Relaxed structures: P4/mmm TiAl(001) on Fm-3m CeO2(111)

5 cells of TiAl(001) on 3 of CeO2(111), with [110] along [10-1]; the film is strained by +0.4% and −3.4% in the plane and +1.7% along its normal. The learned potential PET-MAD placed the film on the substrate, for up to three pairs of terminations. DFT then relaxed up to 6 Å on each side of the interface, with the rest of the substrate held and the rest of the film rigid, and the same atoms of each slab alone.

The interface (15 Al, 18 Ce, 36 O and 15 Ti atoms), relaxed in r2SCAN+rVV10:
84
Lattice="3.8341 0 0 -1.917 9.9612 0 0 0 43.2" pbc="T T F"
O 0.004 0.002 6.852
O 1.921 3.322 6.852
O 0.004 6.642 6.852
Ce 1.919 1.106 7.607
Ce 0.002 4.427 7.607
Ce 1.919 7.747 7.607
O 0.002 2.215 8.405
O 1.919 5.535 8.405
O 0.002 8.855 8.405
O 1.918 1.107 9.926
O 0.001 4.428 9.926
O 1.918 7.748 9.926
Ce -0.002 2.216 10.722
Ce 1.915 5.536 10.722
Ce -0.002 8.856 10.722
O 0 0 11.496
O 1.917 3.32 11.496
O 0 6.641 11.496
O 0 2.214 13.059
O 1.917 5.534 13.059
O 0 8.854 13.059
Ce 0 0 13.842
Ce 1.917 3.32 13.842
Ce 0 6.641 13.842
O 1.917 1.107 14.624
O 0 4.427 14.624
O 1.917 7.748 14.624
O 0 0 16.189
O 1.917 3.32 16.189
O 0 6.641 16.189
Ce 1.917 1.107 16.972
Ce 0 4.427 16.972
Ce 1.917 7.748 16.972
O 0 2.214 17.755
O 1.917 5.534 17.755
O 0 8.854 17.755
O 1.914 1.114 19.339
O 0.003 4.434 19.367
O 1.909 7.741 19.365
Ce 0.007 2.218 20.069
Ce 1.91 5.525 20.092
Ce -0.01 8.868 20.061
O 3.818 0.031 20.947
O 1.938 3.299 20.988
O -0.016 6.642 21.007
O -0.023 8.906 22.536
O 0.034 2.252 22.65
O 1.883 5.452 22.681
Ce 1.947 3.29 23.224
Ce -0.043 6.722 23.204
Ce 1.894 9.95 23.178
O 1.845 7.817 24.161
O 2.134 1.089 24.593
O -0.205 3.941 25.098
Ti 1.71 7.792 26.018
Ti -0.383 2.019 26.148
Ti 1.676 0.06 26.165
Ti -0.265 5.704 26.323
Ti 1.601 3.92 26.381
Al -0.265 7.893 28.176
Al 1.637 9.878 28.19
Al 1.609 1.904 28.253
Al 1.646 5.921 28.281
Al -0.294 3.868 28.365
Ti 1.629 3.888 30.349
Ti -0.281 5.92 30.321
Ti 1.635 7.903 30.337
Ti -0.285 9.866 30.296
Ti -0.287 1.882 30.369
Al 1.632 1.908 32.38
Al -0.286 3.9 32.38
Al 1.632 5.892 32.38
Al -0.285 7.885 32.38
Al 1.632 9.877 32.38
Ti -0.284 1.908 34.453
Ti 1.633 3.9 34.453
Ti -0.284 5.892 34.453
Ti 1.633 7.885 34.453
Ti -0.284 9.877 34.453
Al 1.631 1.91 36.419
Al -0.286 3.902 36.419
Al 1.631 5.895 36.419
Al -0.286 7.887 36.419
Al 1.631 9.879 36.419

The strained slab of P4/mmm TiAl(001) alone (15 Al and 15 Ti atoms), relaxed in r2SCAN+rVV10:
30
Lattice="3.8341 0 0 -1.917 9.9612 0 0 0 24" pbc="T T F"
Ti -0.303 1.921 6.889
Ti 1.614 3.914 6.889
Ti -0.303 5.906 6.889
Ti 1.614 7.898 6.889
Ti -0.303 9.89 6.889
Al 1.614 1.921 8.872
Al -0.303 3.914 8.872
Al 1.614 5.906 8.872
Al -0.303 7.898 8.872
Al 1.614 9.89 8.872
Ti -0.303 1.921 10.962
Ti 1.614 3.914 10.962
Ti -0.303 5.906 10.962
Ti 1.614 7.898 10.962
Ti -0.303 9.89 10.962
Al 1.614 1.921 13.007
Al -0.303 3.914 13.007
Al 1.614 5.906 13.007
Al -0.303 7.898 13.007
Al 1.614 9.89 13.007
Ti -0.302 1.921 15.08
Ti 1.615 3.914 15.08
Ti -0.302 5.906 15.08
Ti 1.615 7.898 15.08
Ti -0.302 9.89 15.08
Al 1.613 1.923 17.047
Al -0.304 3.916 17.047
Al 1.613 5.908 17.047
Al -0.304 7.9 17.047
Al 1.613 9.892 17.047

The interface (15 Al, 18 Ce, 36 O and 15 Ti atoms), relaxed in r2SCAN+rVV10:
84
Lattice="3.8341 0 0 -1.917 9.9612 0 0 0 43.2" pbc="T T F"
O 0.004 0.002 6.842
O 1.921 3.322 6.842
O 0.004 6.642 6.842
Ce 1.919 1.106 7.597
Ce 0.002 4.427 7.597
Ce 1.919 7.747 7.597
O 0.002 2.215 8.396
O 1.919 5.535 8.396
O 0.002 8.855 8.396
O 1.918 1.107 9.917
O 0.001 4.428 9.917
O 1.918 7.748 9.917
Ce -0.002 2.216 10.713
Ce 1.915 5.536 10.713
Ce -0.002 8.856 10.713
O 0 0 11.487
O 1.917 3.32 11.487
O 0 6.641 11.487
O 0 2.214 13.05
O 1.917 5.534 13.05
O 0 8.854 13.05
Ce 0 0 13.832
Ce 1.917 3.32 13.832
Ce 0 6.641 13.832
O 1.917 1.107 14.615
O 0 4.427 14.615
O 1.917 7.748 14.615
O 0 0 16.18
O 1.917 3.32 16.18
O 0 6.641 16.18
Ce 1.917 1.107 16.963
Ce 0 4.427 16.963
Ce 1.917 7.748 16.963
O 0 2.214 17.745
O 1.917 5.534 17.745
O 0 8.854 17.745
O 0.008 4.44 19.335
O 1.916 7.763 19.339
O 1.919 1.086 19.364
Ce 0.011 2.215 20.07
Ce 1.918 5.544 20.05
Ce -0.003 8.85 20.084
O 1.94 3.342 20.921
O -0.002 6.672 20.959
O 1.909 9.912 21.047
O 0.043 2.212 22.485
O 1.893 5.566 22.548
O -0.019 8.81 22.875
Ce 1.951 3.341 23.156
Ce -0.021 6.558 23.195
Ce 0.014 0.119 23.267
O 2.012 1.367 24.348
O 0.05 4.306 24.302
O 1.392 7.063 24.973
Al 2.162 1.721 26.123
Al 0.168 4.013 26.084
Al 2.117 6.043 26.344
Al 0.364 7.92 26.351
Al -1.599 9.777 26.485
Ti 2.122 3.882 28.02
Ti 0.25 1.938 28.118
Ti 0.219 5.875 28.238
Ti 0.294 9.891 28.344
Ti 2.207 7.881 28.404
Al 2.172 1.949 30.312
Al 0.249 3.887 30.294
Al 2.168 5.848 30.338
Al 0.268 7.877 30.382
Al -1.645 9.912 30.364
Ti 0.26 1.909 32.398
Ti 2.177 3.902 32.398
Ti 0.26 5.894 32.398
Ti 2.177 7.886 32.398
Ti 0.26 9.878 32.398
Al 2.175 1.911 34.443
Al 0.258 3.904 34.443
Al 2.175 5.896 34.443
Al 0.258 7.888 34.443
Al -1.659 9.88 34.443
Ti 0.256 1.907 36.406
Ti 2.173 3.899 36.406
Ti 0.256 5.891 36.406
Ti 2.173 7.883 36.406
Ti 0.256 9.875 36.406

The strained slab of P4/mmm TiAl(001) alone (15 Al and 15 Ti atoms), relaxed in r2SCAN+rVV10:
30
Lattice="3.8341 0 0 -1.917 9.9612 0 0 0 24" pbc="T T F"
Al 2.192 1.917 6.96
Al 0.275 3.909 6.96
Al 2.192 5.901 6.961
Al 0.275 7.894 6.961
Al -1.642 9.886 6.961
Ti 0.275 1.917 8.896
Ti 2.192 3.909 8.896
Ti 0.275 5.901 8.896
Ti 2.192 7.894 8.896
Ti 0.275 9.886 8.896
Al 2.193 1.917 10.991
Al 0.276 3.909 10.991
Al 2.193 5.901 10.991
Al 0.276 7.894 10.991
Al -1.641 9.886 10.991
Ti 0.276 1.916 13.04
Ti 2.193 3.909 13.04
Ti 0.276 5.901 13.04
Ti 2.193 7.893 13.04
Ti 0.276 9.885 13.04
Al 2.192 1.918 15.085
Al 0.275 3.911 15.085
Al 2.192 5.903 15.085
Al 0.275 7.895 15.085
Al -1.642 9.887 15.085
Ti 0.272 1.914 17.048
Ti 2.189 3.906 17.048
Ti 0.272 5.898 17.048
Ti 2.189 7.89 17.048
Ti 0.272 9.882 17.048
